Relaxed structures from a DFT study of these cases:
- a single Ir adatom on Ta(110)
- a 2-atom Ir cluster on Ta(110)
- a 3-atom Ir cluster on Ta(110)
- a 4-atom Ir cluster on Ta(110)
- a 5-atom Ir cluster on Ta(110)
- a 6-atom Ir cluster on Ta(110)

They can include metastable forms and reference structures, such as a clean host or a free molecule. Learned potentials proposed many of the starting structures, and made any amorphous part.

A slab (Ir4Ta96), relaxed in RPBE with the first 48 atoms held:
100
Lattice="11.5673 -8.1793 0 7.7115 10.9058 0 0 0 25.8483" pbc="T T F"
Ta 7.712 -5.453 2.027
Ta 10.603 -5.452 2.027
Ta 3.856 -2.727 2.027
Ta 6.748 -2.727 2.027
Ta 9.64 -2.727 2.027
Ta 12.531 -2.727 2.027
Ta 0 0 2.027
Ta 2.892 0 2.027
Ta 5.784 0 2.027
Ta 8.676 0 2.027
Ta 11.567 0 2.027
Ta 14.459 0 2.027
Ta 1.928 2.727 2.027
Ta 4.82 2.727 2.027
Ta 7.712 2.727 2.027
Ta 10.603 2.727 2.027
Ta 13.495 2.727 2.027
Ta 16.387 2.727 2.027
Ta 3.856 5.452 2.027
Ta 6.748 5.452 2.027
Ta 9.64 5.452 2.027
Ta 12.531 5.452 2.027
Ta 5.784 8.179 2.027
Ta 8.676 8.179 2.027
Ta 9.64 -6.816 4.388
Ta 5.784 -4.09 4.388
Ta 8.676 -4.09 4.388
Ta 11.567 -4.09 4.388
Ta 1.928 -1.363 4.388
Ta 4.82 -1.363 4.388
Ta 7.712 -1.363 4.388
Ta 10.603 -1.363 4.388
Ta 13.495 -1.363 4.388
Ta 0.964 1.363 4.388
Ta 3.856 1.363 4.388
Ta 6.748 1.363 4.388
Ta 9.64 1.363 4.388
Ta 12.531 1.363 4.388
Ta 15.423 1.363 4.388
Ta 2.892 4.09 4.388
Ta 5.784 4.09 4.388
Ta 8.676 4.09 4.388
Ta 11.567 4.09 4.388
Ta 14.459 4.09 4.388
Ta 4.82 6.816 4.388
Ta 7.712 6.816 4.388
Ta 10.603 6.816 4.388
Ta 6.748 9.542 4.388
Ta 7.722 -5.452 6.737
Ta 9.609 -2.752 6.734
Ta 6.712 -2.745 6.724
Ta 2.893 0.002 6.712
Ta 5.783 0.003 6.717
Ta 8.676 -0.003 6.717
Ta 11.567 -0.002 6.712
Ta 17.348 0.001 6.733
Ta 7.748 2.746 6.724
Ta 10.633 2.746 6.712
Ta 16.39 2.725 6.733
Ta 4.85 2.752 6.734
Ta 13.519 2.752 6.688
Ta 9.637 5.449 6.735
Ta 6.737 5.452 6.737
Ta 12.534 5.457 6.735
Ta 8.652 8.153 6.688
Ta 11.538 8.16 6.712
Ta 10.621 -5.458 6.755
Ta 12.521 -2.721 6.779
Ta 15.406 -2.722 6.755
Ta 0.006 0.004 6.751
Ta 14.453 -0.004 6.751
Ta 1.939 2.72 6.779
Ta 5.824 -4.107 9.01
Ta 8.712 -4.119 9.022
Ta 11.593 -4.12 9.034
Ta 14.434 -4.06 9.034
Ta 10.59 -1.407 9.046
Ta 15.458 1.337 9.011
Ta 3.87 1.407 9.046
Ta 12.58 1.414 9.006
Ta 18.28 1.389 9.011
Ta 5.747 4.118 9.022
Ta 8.634 4.107 9.01
Ta 11.536 4.109 8.998
Ta 14.451 4.068 8.969
Ta 17.349 4.089 8.996
Ta 4.822 6.817 8.996
Ta 7.72 6.838 8.969
Ta 10.634 6.797 8.998
Ta 9.591 9.492 9.006
Ta 4.775 -1.396 9.057
Ta 7.682 -1.411 9.051
Ta 13.469 -1.329 9.127
Ta 0.991 1.329 9.127
Ta 6.777 1.411 9.051
Ta 9.684 1.396 9.057
Ir 2.913 -0.045 10.83
Ir 11.547 0.045 10.83
Ir 5.83 -0.007 10.874
Ir 8.631 0.006 10.874

A slab (Ir4Ta96), relaxed in PBEsol with the first 48 atoms held:
100
Lattice="11.3674 -8.038 0 7.5783 10.7173 0 0 0 25.4016" pbc="T T F"
Ta 7.579 -5.358 1.992
Ta 10.42 -5.358 1.992
Ta 3.789 -2.68 1.992
Ta 6.631 -2.68 1.992
Ta 9.473 -2.68 1.992
Ta 12.314 -2.68 1.992
Ta 0 0 1.992
Ta 2.842 0 1.992
Ta 5.684 0 1.992
Ta 8.526 0 1.992
Ta 11.367 0 1.992
Ta 14.209 0 1.992
Ta 1.895 2.68 1.992
Ta 4.737 2.68 1.992
Ta 7.579 2.68 1.992
Ta 10.42 2.68 1.992
Ta 13.262 2.68 1.992
Ta 16.104 2.68 1.992
Ta 3.789 5.358 1.992
Ta 6.631 5.358 1.992
Ta 9.473 5.358 1.992
Ta 12.314 5.358 1.992
Ta 5.684 8.038 1.992
Ta 8.526 8.038 1.992
Ta 9.473 -6.698 4.312
Ta 5.684 -4.019 4.312
Ta 8.526 -4.019 4.312
Ta 11.367 -4.019 4.312
Ta 1.895 -1.34 4.312
Ta 4.737 -1.34 4.312
Ta 7.579 -1.34 4.312
Ta 10.42 -1.34 4.312
Ta 13.262 -1.34 4.312
Ta 0.947 1.34 4.312
Ta 3.789 1.34 4.312
Ta 6.631 1.34 4.312
Ta 9.473 1.34 4.312
Ta 12.314 1.34 4.312
Ta 15.156 1.34 4.312
Ta 2.842 4.019 4.312
Ta 5.684 4.019 4.312
Ta 8.526 4.019 4.312
Ta 11.367 4.019 4.312
Ta 14.209 4.019 4.312
Ta 4.737 6.698 4.312
Ta 7.579 6.698 4.312
Ta 10.42 6.698 4.312
Ta 6.631 9.378 4.312
Ta 7.589 -5.359 6.616
Ta 10.439 -5.363 6.634
Ta 6.597 -2.699 6.607
Ta 9.445 -2.706 6.616
Ta 15.138 -2.675 6.634
Ta 0.006 0.006 6.631
Ta 2.842 0.004 6.596
Ta 5.683 0.003 6.6
Ta 8.526 -0.003 6.6
Ta 11.368 -0.004 6.596
Ta 14.204 -0.006 6.631
Ta 17.048 0.002 6.612
Ta 4.764 2.707 6.616
Ta 7.612 2.699 6.607
Ta 10.446 2.698 6.595
Ta 13.285 2.704 6.573
Ta 16.107 2.677 6.612
Ta 6.62 5.359 6.616
Ta 9.47 5.356 6.613
Ta 12.318 5.361 6.613
Ta 8.503 8.014 6.573
Ta 11.341 8.019 6.595
Ta 12.306 -2.674 6.658
Ta 1.904 2.674 6.658
Ta 9.474 -6.7 8.844
Ta 11.34 4.04 8.849
Ta 14.208 4.001 8.822
Ta 4.736 6.7 8.844
Ta 7.58 6.716 8.822
Ta 10.448 6.677 8.848
Ta 8.563 -4.055 8.874
Ta 5.724 -4.044 8.862
Ta 11.395 -4.049 8.885
Ta 14.181 -3.989 8.885
Ta 4.692 -1.382 8.9
Ta 7.545 -1.394 8.897
Ta 10.4 -1.389 8.894
Ta 15.19 1.315 8.86
Ta 3.81 1.39 8.894
Ta 6.665 1.394 8.897
Ta 9.518 1.383 8.9
Ta 12.366 1.391 8.856
Ta 17.966 1.365 8.859
Ta 8.486 4.044 8.862
Ta 5.646 4.054 8.874
Ta 9.422 9.326 8.856
Ta 13.23 -1.307 8.976
Ta 0.98 1.308 8.976
Ir 2.907 -0.063 10.652
Ir 5.735 -0.01 10.692
Ir 8.476 0.01 10.692
Ir 11.304 0.063 10.653

A slab (Ir5Ta96), relaxed in r2SCAN+rVV10 with the first 48 atoms held:
101
Lattice="11.4114 -8.0691 0 7.6076 10.7588 0 0 0 25.5" pbc="T T F"
Ta 7.608 -5.379 2
Ta 10.46 -5.379 2
Ta 3.804 -2.69 2
Ta 6.657 -2.69 2
Ta 9.51 -2.69 2
Ta 12.362 -2.69 2
Ta 0 0 2
Ta 2.853 0 2
Ta 5.706 0 2
Ta 8.559 0 2
Ta 11.411 0 2
Ta 14.264 0 2
Ta 1.902 2.69 2
Ta 4.755 2.69 2
Ta 7.608 2.69 2
Ta 10.46 2.69 2
Ta 13.313 2.69 2
Ta 16.166 2.69 2
Ta 3.804 5.379 2
Ta 6.657 5.379 2
Ta 9.51 5.379 2
Ta 12.362 5.379 2
Ta 5.706 8.069 2
Ta 8.559 8.069 2
Ta 9.51 -6.724 4.329
Ta 5.706 -4.035 4.329
Ta 8.559 -4.035 4.329
Ta 11.411 -4.035 4.329
Ta 1.902 -1.345 4.329
Ta 4.755 -1.345 4.329
Ta 7.608 -1.345 4.329
Ta 10.46 -1.345 4.329
Ta 13.313 -1.345 4.329
Ta 0.951 1.345 4.329
Ta 3.804 1.345 4.329
Ta 6.657 1.345 4.329
Ta 9.51 1.345 4.329
Ta 12.362 1.345 4.329
Ta 15.215 1.345 4.329
Ta 2.853 4.035 4.329
Ta 5.706 4.035 4.329
Ta 8.559 4.035 4.329
Ta 11.411 4.035 4.329
Ta 14.264 4.035 4.329
Ta 4.755 6.724 4.329
Ta 7.608 6.724 4.329
Ta 10.46 6.724 4.329
Ta 6.657 9.414 4.329
Ta 10.46 -5.379 6.65
Ta 6.633 -2.72 6.606
Ta 9.482 -2.714 6.622
Ta 12.328 -2.706 6.634
Ta 15.178 -2.718 6.642
Ta 0.027 0.024 6.622
Ta 2.876 0.031 6.605
Ta 8.555 0.001 6.613
Ta 11.408 0.004 6.624
Ta 14.264 0 6.627
Ta 1.909 2.695 6.648
Ta 13.351 2.718 6.642
Ta 16.2 2.706 6.634
Ta 15.209 5.375 6.648
Ta 5.709 8.065 6.624
Ta 8.562 8.068 6.613
Ta 5.71 0 6.657
Ta 4.767 2.686 6.662
Ta 7.621 2.684 6.679
Ta 10.496 2.716 6.653
Ta 6.621 5.353 6.653
Ta 9.497 5.385 6.679
Ta 12.351 5.383 6.662
Ta 11.407 8.069 6.658
Ta 12.326 -6.713 8.891
Ta 11.458 -4.052 8.91
Ta 5.72 -4.034 8.886
Ta 8.594 -4.044 8.892
Ta 7.557 -1.386 8.888
Ta 10.418 -1.385 8.936
Ta 13.288 -1.392 8.94
Ta 1.952 -1.302 8.886
Ta 4.755 -1.344 8.93
Ta 3.788 1.345 8.886
Ta 9.512 1.381 8.922
Ta 12.379 1.394 8.928
Ta 15.24 1.391 8.941
Ta 2.89 4.006 8.928
Ta 5.717 3.997 8.94
Ta 8.559 4.034 8.934
Ta 11.402 4.072 8.94
Ta 14.228 4.063 8.929
Ta 17.071 4.053 8.91
Ta 4.738 6.674 8.928
Ta 7.605 6.687 8.922
Ta 6.698 9.454 8.936
Ta 6.667 1.315 9
Ta 10.449 6.754 9.002
Ir 8.611 -0.066 10.688
Ir 11.48 -0.017 10.724
Ir 14.268 -0.003 10.737
Ir 17.056 0.011 10.724
Ir 8.513 8.132 10.687

A slab (Ir5Ta96), relaxed in RPBE with the first 48 atoms held:
101
Lattice="11.5673 -8.1793 0 7.7115 10.9058 0 0 0 25.8483" pbc="T T F"
Ta 7.712 -5.453 2.027
Ta 10.603 -5.452 2.027
Ta 3.856 -2.727 2.027
Ta 6.748 -2.727 2.027
Ta 9.64 -2.727 2.027
Ta 12.531 -2.727 2.027
Ta 0 0 2.027
Ta 2.892 0 2.027
Ta 5.784 0 2.027
Ta 8.676 0 2.027
Ta 11.567 0 2.027
Ta 14.459 0 2.027
Ta 1.928 2.727 2.027
Ta 4.82 2.727 2.027
Ta 7.712 2.727 2.027
Ta 10.603 2.727 2.027
Ta 13.495 2.727 2.027
Ta 16.387 2.727 2.027
Ta 3.856 5.452 2.027
Ta 6.748 5.452 2.027
Ta 9.64 5.452 2.027
Ta 12.531 5.452 2.027
Ta 5.784 8.179 2.027
Ta 8.676 8.179 2.027
Ta 9.64 -6.816 4.388
Ta 5.784 -4.09 4.388
Ta 8.676 -4.09 4.388
Ta 11.567 -4.09 4.388
Ta 1.928 -1.363 4.388
Ta 4.82 -1.363 4.388
Ta 7.712 -1.363 4.388
Ta 10.603 -1.363 4.388
Ta 13.495 -1.363 4.388
Ta 0.964 1.363 4.388
Ta 3.856 1.363 4.388
Ta 6.748 1.363 4.388
Ta 9.64 1.363 4.388
Ta 12.531 1.363 4.388
Ta 15.423 1.363 4.388
Ta 2.892 4.09 4.388
Ta 5.784 4.09 4.388
Ta 8.676 4.09 4.388
Ta 11.567 4.09 4.388
Ta 14.459 4.09 4.388
Ta 4.82 6.816 4.388
Ta 7.712 6.816 4.388
Ta 10.603 6.816 4.388
Ta 6.748 9.542 4.388
Ta 10.603 -5.453 6.74
Ta 6.723 -2.757 6.696
Ta 15.385 -2.753 6.729
Ta 9.611 -2.749 6.712
Ta 12.497 -2.741 6.722
Ta 0.028 0.022 6.712
Ta 2.916 0.03 6.696
Ta 5.792 -0.001 6.749
Ta 8.675 0.001 6.706
Ta 11.565 0.005 6.718
Ta 14.459 0 6.721
Ta 1.935 2.732 6.737
Ta 16.422 2.741 6.722
Ta 10.64 2.752 6.74
Ta 13.533 2.753 6.73
Ta 6.712 5.428 6.74
Ta 15.416 5.447 6.737
Ta 5.786 8.175 6.718
Ta 8.676 8.178 6.706
Ta 11.559 8.18 6.749
Ta 4.833 2.722 6.752
Ta 7.727 2.719 6.771
Ta 9.624 5.46 6.771
Ta 12.518 5.457 6.752
Ta 12.497 -6.805 8.992
Ta 5.794 -4.087 8.991
Ta 8.709 -4.1 8.993
Ta 11.612 -4.096 9.01
Ta 4.82 -1.363 9.027
Ta 7.667 -1.407 9.007
Ta 1.973 -1.32 9.007
Ta 3.844 1.361 8.991
Ta 9.654 1.397 9.044
Ta 2.929 4.069 9.028
Ta 5.797 4.057 9.038
Ta 8.676 4.089 9.034
Ta 11.554 4.123 9.038
Ta 14.422 4.111 9.027
Ta 17.306 4.097 9.01
Ta 7.696 6.782 9.044
Ta 10.558 -1.398 9.062
Ta 13.461 -1.406 9.063
Ta 6.77 1.329 9.12
Ta 12.559 1.411 9.052
Ta 15.457 1.407 9.063
Ta 4.792 6.768 9.052
Ta 10.58 6.85 9.118
Ta 6.792 9.577 9.062
Ir 8.687 -0.036 10.834
Ir 8.656 8.22 10.834
Ir 11.625 -0.007 10.874
Ir 14.456 0.001 10.884
Ir 17.287 0.01 10.874

A slab (Ir5Ta96), relaxed in PBEsol with the first 48 atoms held:
101
Lattice="11.3674 -8.038 0 7.5783 10.7173 0 0 0 25.4016" pbc="T T F"
Ta 7.579 -5.358 1.992
Ta 10.42 -5.358 1.992
Ta 3.789 -2.68 1.992
Ta 6.631 -2.68 1.992
Ta 9.473 -2.68 1.992
Ta 12.314 -2.68 1.992
Ta 0 0 1.992
Ta 2.842 0 1.992
Ta 5.684 0 1.992
Ta 8.526 0 1.992
Ta 11.367 0 1.992
Ta 14.209 0 1.992
Ta 1.895 2.68 1.992
Ta 4.737 2.68 1.992
Ta 7.579 2.68 1.992
Ta 10.42 2.68 1.992
Ta 13.262 2.68 1.992
Ta 16.104 2.68 1.992
Ta 3.789 5.358 1.992
Ta 6.631 5.358 1.992
Ta 9.473 5.358 1.992
Ta 12.314 5.358 1.992
Ta 5.684 8.038 1.992
Ta 8.526 8.038 1.992
Ta 9.473 -6.698 4.312
Ta 5.684 -4.019 4.312
Ta 8.526 -4.019 4.312
Ta 11.367 -4.019 4.312
Ta 1.895 -1.34 4.312
Ta 4.737 -1.34 4.312
Ta 7.579 -1.34 4.312
Ta 10.42 -1.34 4.312
Ta 13.262 -1.34 4.312
Ta 0.947 1.34 4.312
Ta 3.789 1.34 4.312
Ta 6.631 1.34 4.312
Ta 9.473 1.34 4.312
Ta 12.314 1.34 4.312
Ta 15.156 1.34 4.312
Ta 2.842 4.019 4.312
Ta 5.684 4.019 4.312
Ta 8.526 4.019 4.312
Ta 11.367 4.019 4.312
Ta 14.209 4.019 4.312
Ta 4.737 6.698 4.312
Ta 7.579 6.698 4.312
Ta 10.42 6.698 4.312
Ta 6.631 9.378 4.312
Ta 10.42 -5.359 6.617
Ta 6.608 -2.706 6.581
Ta 9.449 -2.701 6.594
Ta 12.284 -2.694 6.606
Ta 15.122 -2.706 6.612
Ta 0.025 0.021 6.594
Ta 2.865 0.027 6.581
Ta 5.692 0.001 6.628
Ta 8.526 0.003 6.591
Ta 11.367 0.004 6.602
Ta 14.209 0 6.605
Ta 1.903 2.683 6.615
Ta 4.75 2.675 6.63
Ta 7.593 2.674 6.648
Ta 10.455 2.704 6.621
Ta 13.297 2.707 6.612
Ta 16.135 2.694 6.605
Ta 6.596 5.334 6.621
Ta 9.459 5.364 6.648
Ta 12.301 5.363 6.63
Ta 15.149 5.355 6.615
Ta 5.684 8.034 6.602
Ta 8.526 8.035 6.591
Ta 11.36 8.036 6.628
Ta 12.289 -6.688 8.842
Ta 5.682 -4.018 8.841
Ta 8.552 -4.03 8.842
Ta 3.792 1.338 8.841
Ta 11.409 -4.037 8.86
Ta 7.532 -1.38 8.858
Ta 10.376 -1.383 8.904
Ta 13.226 -1.389 8.912
Ta 1.941 -1.299 8.858
Ta 4.737 -1.34 8.873
Ta 9.499 1.38 8.895
Ta 12.351 1.394 8.902
Ta 15.194 1.389 8.912
Ta 2.879 3.989 8.876
Ta 5.699 3.981 8.889
Ta 8.525 4.019 8.884
Ta 14.172 4.048 8.877
Ta 17.009 4.037 8.86
Ta 11.351 4.056 8.889
Ta 4.701 6.645 8.902
Ta 7.553 6.659 8.895
Ta 6.677 9.421 8.904
Ta 6.665 1.31 8.961
Ta 10.387 6.728 8.961
Ir 8.603 -0.068 10.659
Ir 11.44 -0.016 10.694
Ir 14.209 0.001 10.71
Ir 16.979 0.017 10.695
Ir 8.45 8.105 10.659

A slab (Ir6Ta96), relaxed in r2SCAN+rVV10 with the first 48 atoms held:
102
Lattice="11.4114 -8.0691 0 7.6076 10.7588 0 0 0 25.5" pbc="T T F"
Ta 7.608 -5.379 2
Ta 10.46 -5.379 2
Ta 3.804 -2.69 2
Ta 6.657 -2.69 2
Ta 9.51 -2.69 2
Ta 12.362 -2.69 2
Ta 0 0 2
Ta 2.853 0 2
Ta 5.706 0 2
Ta 8.559 0 2
Ta 11.411 0 2
Ta 14.264 0 2
Ta 1.902 2.69 2
Ta 4.755 2.69 2
Ta 7.608 2.69 2
Ta 10.46 2.69 2
Ta 13.313 2.69 2
Ta 16.166 2.69 2
Ta 3.804 5.379 2
Ta 6.657 5.379 2
Ta 9.51 5.379 2
Ta 12.362 5.379 2
Ta 5.706 8.069 2
Ta 8.559 8.069 2
Ta 9.51 -6.724 4.329
Ta 5.706 -4.035 4.329
Ta 8.559 -4.035 4.329
Ta 11.411 -4.035 4.329
Ta 1.902 -1.345 4.329
Ta 4.755 -1.345 4.329
Ta 7.608 -1.345 4.329
Ta 10.46 -1.345 4.329
Ta 13.313 -1.345 4.329
Ta 0.951 1.345 4.329
Ta 3.804 1.345 4.329
Ta 6.657 1.345 4.329
Ta 9.51 1.345 4.329
Ta 12.362 1.345 4.329
Ta 15.215 1.345 4.329
Ta 2.853 4.035 4.329
Ta 5.706 4.035 4.329
Ta 8.559 4.035 4.329
Ta 11.411 4.035 4.329
Ta 14.264 4.035 4.329
Ta 4.755 6.724 4.329
Ta 7.608 6.724 4.329
Ta 10.46 6.724 4.329
Ta 6.657 9.414 4.329
Ta 7.633 -5.351 6.63
Ta 10.488 -5.349 6.62
Ta 2.827 -0.029 6.63
Ta 5.676 -0.019 6.63
Ta 8.524 -0.026 6.638
Ta 11.369 -0.03 6.645
Ta 14.222 -0.026 6.644
Ta 1.904 2.682 6.611
Ta 4.754 2.694 6.619
Ta 7.607 2.691 6.628
Ta 10.462 2.69 6.627
Ta 13.315 2.686 6.619
Ta 16.164 2.697 6.611
Ta 18.991 2.66 6.621
Ta 3.846 5.405 6.644
Ta 6.699 5.41 6.647
Ta 9.543 5.405 6.639
Ta 12.392 5.399 6.631
Ta 6.66 -2.688 6.654
Ta 9.517 -2.691 6.663
Ta 12.371 -2.701 6.683
Ta 17.107 0.012 6.684
Ta 8.55 8.071 6.662
Ta 11.408 8.069 6.653
Ta 9.524 -6.651 8.901
Ta 8.512 -4.007 8.912
Ta 14.279 -3.995 8.907
Ta 1.946 -1.371 8.912
Ta 7.655 -1.363 8.927
Ta 10.479 -1.376 8.941
Ta 4.813 -1.348 8.904
Ta 13.3 -1.349 8.947
Ta 0.941 1.274 8.904
Ta 3.769 1.315 8.939
Ta 6.627 1.295 8.944
Ta 9.48 1.299 8.944
Ta 12.335 1.302 8.928
Ta 15.198 1.304 8.907
Ta 5.73 4.076 8.928
Ta 8.585 4.082 8.945
Ta 11.44 4.085 8.944
Ta 14.3 4.065 8.94
Ta 4.766 6.726 8.947
Ta 10.412 6.744 8.926
Ta 13.254 6.729 8.904
Ta 7.588 6.76 8.941
Ta 11.423 -4.079 9.017
Ta 18.055 1.391 9.016
Ir 1.915 2.678 10.685
Ir 4.813 2.684 10.732
Ir 7.616 2.687 10.737
Ir 10.444 2.692 10.736
Ir 13.246 2.696 10.73
Ir 16.145 2.709 10.681

A slab (Ir6Ta96), relaxed in r2SCAN+rVV10 with the first 48 atoms held:
102
Lattice="11.4114 -8.0691 0 7.6076 10.7588 0 0 0 25.5" pbc="T T F"
Ta 7.608 -5.379 2
Ta 10.46 -5.379 2
Ta 3.804 -2.69 2
Ta 6.657 -2.69 2
Ta 9.51 -2.69 2
Ta 12.362 -2.69 2
Ta 0 0 2
Ta 2.853 0 2
Ta 5.706 0 2
Ta 8.559 0 2
Ta 11.411 0 2
Ta 14.264 0 2
Ta 1.902 2.69 2
Ta 4.755 2.69 2
Ta 7.608 2.69 2
Ta 10.46 2.69 2
Ta 13.313 2.69 2
Ta 16.166 2.69 2
Ta 3.804 5.379 2
Ta 6.657 5.379 2
Ta 9.51 5.379 2
Ta 12.362 5.379 2
Ta 5.706 8.069 2
Ta 8.559 8.069 2
Ta 9.51 -6.724 4.329
Ta 5.706 -4.035 4.329
Ta 8.559 -4.035 4.329
Ta 11.411 -4.035 4.329
Ta 1.902 -1.345 4.329
Ta 4.755 -1.345 4.329
Ta 7.608 -1.345 4.329
Ta 10.46 -1.345 4.329
Ta 13.313 -1.345 4.329
Ta 0.951 1.345 4.329
Ta 3.804 1.345 4.329
Ta 6.657 1.345 4.329
Ta 9.51 1.345 4.329
Ta 12.362 1.345 4.329
Ta 15.215 1.345 4.329
Ta 2.853 4.035 4.329
Ta 5.706 4.035 4.329
Ta 8.559 4.035 4.329
Ta 11.411 4.035 4.329
Ta 14.264 4.035 4.329
Ta 4.755 6.724 4.329
Ta 7.608 6.724 4.329
Ta 10.46 6.724 4.329
Ta 6.657 9.414 4.329
Ta 11.413 -8.042 6.588
Ta 7.641 -5.351 6.577
Ta 13.327 -5.354 6.592
Ta 9.538 -2.657 6.574
Ta 12.373 -2.698 6.615
Ta 15.196 -2.711 6.592
Ta 5.697 0 6.621
Ta 8.539 0.014 6.618
Ta 11.39 -0.037 6.574
Ta 17.092 -0.011 6.588
Ta 13.298 2.648 6.577
Ta 4.756 2.689 6.628
Ta 7.605 2.698 6.621
Ta 10.465 -5.373 6.681
Ta 3.816 -2.698 6.701
Ta 6.65 -2.688 6.657
Ta 2.849 -0.005 6.662
Ta 14.259 -0.007 6.681
Ta 10.457 2.696 6.657
Ta 6.66 5.385 6.662
Ta 9.521 5.371 6.701
Ta 12.38 5.367 6.71
Ta 8.556 8.071 6.677
Ta 16.151 2.7 6.788
Ta 8.659 -3.829 8.819
Ta 12.202 1.182 8.819
Ta 14.208 4.074 8.812
Ta 6.76 9.341 8.811
Ta 11.478 -4.007 8.919
Ta 10.47 -1.352 8.889
Ta 13.309 -1.416 8.919
Ta 4.808 -1.321 8.931
Ta 7.584 -1.252 8.89
Ta 3.84 1.342 8.906
Ta 9.414 1.336 8.89
Ta 1.019 1.397 8.863
Ta 6.63 1.364 8.876
Ta 2.861 4.029 8.87
Ta 5.72 4.002 8.906
Ta 8.554 3.977 8.931
Ta 4.728 6.643 8.863
Ta 5.753 -3.959 9.013
Ta 2.016 -1.396 9.005
Ta 11.356 3.965 9.013
Ta 7.694 6.634 9.005
Ta 10.53 6.675 8.981
Ta 9.532 -6.716 9.229
Ta 15.215 1.321 9.229
Ir 7.687 -5.326 10.543
Ir 13.29 2.597 10.543
Ir 0.373 -0.183 10.635
Ir 6.003 7.779 10.635
Ir 16.774 2.26 11.041
Ir 15.001 3.514 12.092

A slab (Ir6Ta96), relaxed in RPBE with the first 48 atoms held:
102
Lattice="11.5673 -8.1793 0 7.7115 10.9058 0 0 0 25.8483" pbc="T T F"
Ta 7.712 -5.453 2.027
Ta 10.603 -5.452 2.027
Ta 3.856 -2.727 2.027
Ta 6.748 -2.727 2.027
Ta 9.64 -2.727 2.027
Ta 12.531 -2.727 2.027
Ta 0 0 2.027
Ta 2.892 0 2.027
Ta 5.784 0 2.027
Ta 8.676 0 2.027
Ta 11.567 0 2.027
Ta 14.459 0 2.027
Ta 1.928 2.727 2.027
Ta 4.82 2.727 2.027
Ta 7.712 2.727 2.027
Ta 10.603 2.727 2.027
Ta 13.495 2.727 2.027
Ta 16.387 2.727 2.027
Ta 3.856 5.452 2.027
Ta 6.748 5.452 2.027
Ta 9.64 5.452 2.027
Ta 12.531 5.452 2.027
Ta 5.784 8.179 2.027
Ta 8.676 8.179 2.027
Ta 9.64 -6.816 4.388
Ta 5.784 -4.09 4.388
Ta 8.676 -4.09 4.388
Ta 11.567 -4.09 4.388
Ta 1.928 -1.363 4.388
Ta 4.82 -1.363 4.388
Ta 7.712 -1.363 4.388
Ta 10.603 -1.363 4.388
Ta 13.495 -1.363 4.388
Ta 0.964 1.363 4.388
Ta 3.856 1.363 4.388
Ta 6.748 1.363 4.388
Ta 9.64 1.363 4.388
Ta 12.531 1.363 4.388
Ta 15.423 1.363 4.388
Ta 2.892 4.09 4.388
Ta 5.784 4.09 4.388
Ta 8.676 4.09 4.388
Ta 11.567 4.09 4.388
Ta 14.459 4.09 4.388
Ta 4.82 6.816 4.388
Ta 7.712 6.816 4.388
Ta 10.603 6.816 4.388
Ta 6.748 9.542 4.388
Ta 7.739 -5.426 6.72
Ta 10.634 -5.424 6.711
Ta 6.751 -2.726 6.744
Ta 2.865 -0.027 6.72
Ta 5.753 -0.017 6.719
Ta 8.64 -0.023 6.727
Ta 11.525 -0.029 6.733
Ta 14.417 -0.024 6.732
Ta 1.933 2.719 6.704
Ta 4.82 2.731 6.713
Ta 7.71 2.727 6.722
Ta 10.605 2.726 6.722
Ta 13.496 2.721 6.713
Ta 16.382 2.734 6.704
Ta 19.249 2.698 6.711
Ta 3.898 5.477 6.732
Ta 6.79 5.481 6.733
Ta 9.674 5.476 6.727
Ta 12.562 5.47 6.719
Ta 11.564 8.178 6.744
Ta 9.648 -2.728 6.753
Ta 12.543 -2.74 6.774
Ta 17.34 0.013 6.774
Ta 8.667 8.181 6.753
Ta 9.65 -6.751 9.019
Ta 8.639 -4.066 9.015
Ta 1.965 -1.387 9.014
Ta 4.871 -1.361 9.004
Ta 7.755 -1.375 9.026
Ta 10.622 -1.393 9.039
Ta 13.485 -1.365 9.042
Ta 0.954 1.299 9.02
Ta 15.398 1.327 9.031
Ta 2.917 4.125 9.032
Ta 4.829 6.817 9.042
Ta 7.691 6.845 9.038
Ta 10.559 6.827 9.025
Ta 13.443 6.813 9.005
Ta 11.588 -4.136 9.126
Ta 3.82 1.337 9.064
Ta 6.713 1.317 9.067
Ta 9.603 1.321 9.067
Ta 12.495 1.323 9.05
Ta 18.295 1.41 9.126
Ta 5.821 4.129 9.05
Ta 8.713 4.131 9.066
Ta 11.602 4.135 9.067
Ta 14.495 4.116 9.065
Ir 13.489 -5.454 10.832
Ir 16.397 2.725 10.832
Ir 4.882 2.725 10.88
Ir 7.727 2.724 10.886
Ir 10.595 2.725 10.886
Ir 13.439 2.724 10.881
